Relaxed crystal structures

LaZrTa3O11 (C2), relaxed in r2SCAN+rVV10:
{"group": "C2", "cell": {"a": 6.274, "b": 10.841, "c": 12.489, "beta": 90.22}, "sites": [["La", "2a", 0, 0, 0], ["La", "2b", 0, 0.334, 0.5], ["Zr", "4c", 0.178, 0.8471, 0.2485], ["Ta", "2a", 0, 0.3336, 0], ["Ta", "2b", 0, 0.9959, 0.5], ["Ta", "4c", 0.1365, 0.1686, 0.2519], ["Ta", "4c", 0.18, 0.4878, 0.2494], ["O", "4c", 0.0039, 0.003, 0.7922], ["O", "4c", 0.0012, 0.3347, 0.2924], ["O", "4c", 0.0909, 0.1977, 0.0954], ["O", "4c", 0.0957, 0.1376, 0.4059], ["O", "4c", 0.1231, 0.5476, 0.7495], ["O", "4c", 0.1402, 0.794, 0.7517], ["O", "4c", 0.1507, 0.454, 0.0951], ["O", "4c", 0.1574, 0.8809, 0.4134], ["O", "4c", 0.2397, 0.8536, 0.0848], ["O", "4c", 0.245, 0.4819, 0.4051], ["O", "4c", 0.2546, 0.6621, 0.2515]]}

Ba2Ta2O7 (Immm), relaxed in r2SCAN+rVV10:
{"group": "Immm", "cell": {"a": 4.012, "b": 7.928, "c": 20.369}, "sites": [["Ba", "2b", 0, 0.5, 0.5], ["Ba", "2c", 0.5, 0.5, 0], ["Ba", "4j", 0.5, 0, 0.2316], ["Ta", "8l", 0, 0.2488, 0.1059], ["O", "4g", 0, 0.2624, 0], ["O", "4i", 0, 0, 0.0909], ["O", "4j", 0.5, 0, 0.3933], ["O", "8l", 0, 0.2528, 0.4021], ["O", "8l", 0, 0.2155, 0.1958]]}

LaZrTa3O11 (P6322), relaxed in r2SCAN+rVV10:
{"group": "P6_322", "cell": {"a": 6.303, "c": 12.456}, "sites": [["La", "2c", "1/3", "2/3", 0.25], ["Zr", "2d", "1/3", "2/3", 0.75], ["Ta", "6g", 0.6478, 0, 0], ["O", "4f", "1/3", "2/3", 0.0284], ["O", "6g", 0.2414, 0, 0], ["O", "12i", 0.0421, 0.4251, 0.6531]]}
